Relaxed structures: Cmcm Sr2Ta2O7(010) on P42/mnm ZnF2(100)

2 cells of Sr2Ta2O7(010) on 3 of ZnF2(100), with [001] along [01-1]; the film is strained by +1.5% and −3.7% in the plane and +1.0% along its normal. The learned potential PET-MAD placed the film on the substrate, for up to three pairs of terminations. DFT then relaxed up to 6 Å on each side of the interface, with the rest of the substrate held and the rest of the film rigid, and the same atoms of each slab alone.

The strained slab of Cmcm Sr2Ta2O7(010) alone (56 O, 16 Sr and 16 Ta atoms), relaxed in r2SCAN+rVV10:
88
Lattice="3.132 4.683 0 -6.264 4.683 0 0 0 38.4" pbc="T T F"
O -1.15 3.717 6.688
Sr -2.17 5.994 6.693
O -4.555 6.258 6.7
O 0.164 6.228 6.918
O -2.741 8.412 6.919
Sr 1.12 3.877 7.511
Ta -2.036 2.721 7.945
Ta -5.148 5.053 7.944
O -0.57 1.392 8.313
O -3.376 4.191 8.27
O -0.997 3.912 9.574
O -4.438 6.492 9.567
O 0.369 6.485 9.747
O -2.591 8.706 9.742
Sr -0.394 1.627 10.917
Sr -3.496 3.985 10.93
Ta -0.387 5.152 10.875
Ta -3.521 7.497 10.879
O 1.236 4.071 11.107
O -2.027 6.226 11.063
O -1.167 3.989 12.385
O -4.299 6.331 12.385
O 0.396 6.332 12.386
O -2.736 8.674 12.386
O -0.386 1.648 13.661
O -3.519 3.99 13.661
Sr 1.179 3.992 13.843
Sr -1.953 6.333 13.843
Ta -1.952 2.82 13.893
Ta -5.084 5.162 13.893
O -1.15 4.039 15.108
O 0.38 6.284 15.11
O -4.282 6.38 15.108
O -2.752 8.626 15.11
O 1.18 3.993 16.465
O -1.952 6.335 16.465
Ta -0.387 5.165 16.763
Ta -3.519 7.506 16.763
O -1.119 4.033 18.05
O 0.344 6.294 18.052
O -4.251 6.375 18.05
O -2.788 8.636 18.052
Sr -0.387 1.652 18.27
Sr -3.519 3.993 18.27
Sr -0.387 5.162 20.227
Sr -3.519 7.503 20.227
O 2.014 5.203 20.45
O -1.118 7.544 20.45
O 0.345 2.78 20.451
O -2.787 5.122 20.451
Ta -0.388 1.65 21.739
Ta -3.52 3.991 21.739
O -1.952 2.822 22.037
O -5.084 5.164 22.037
O 0.379 2.772 23.395
O -2.754 5.114 23.395
O 1.984 5.21 23.395
O -1.148 7.551 23.395
Ta 1.18 3.991 24.61
Ta -1.952 6.333 24.61
Sr -1.953 2.821 24.659
Sr -5.085 5.162 24.659
O -0.385 5.162 24.842
O -3.517 7.504 24.842
O 0.399 2.818 26.119
O -2.733 5.16 26.119
O 1.962 5.161 26.119
O -1.17 7.503 26.119
O -1.953 2.819 27.395
O -5.085 5.161 27.395
Ta -0.385 1.652 27.618
Ta -3.517 3.994 27.618
Sr -0.385 5.166 27.598
Sr -3.517 7.508 27.598
O 0.41 2.849 28.852
O 1.955 5.141 28.86
O -2.722 5.191 28.852
O -1.177 7.483 28.86
O -0.386 5.166 30.211
O -3.518 7.508 30.211
Ta 1.18 3.994 30.59
Ta -1.952 6.335 30.59
Sr -1.957 2.822 31.193
Sr -5.089 5.164 31.193
O 0.385 2.798 31.71
O -2.747 5.139 31.71
O 1.969 5.181 31.723
O -1.163 7.522 31.723
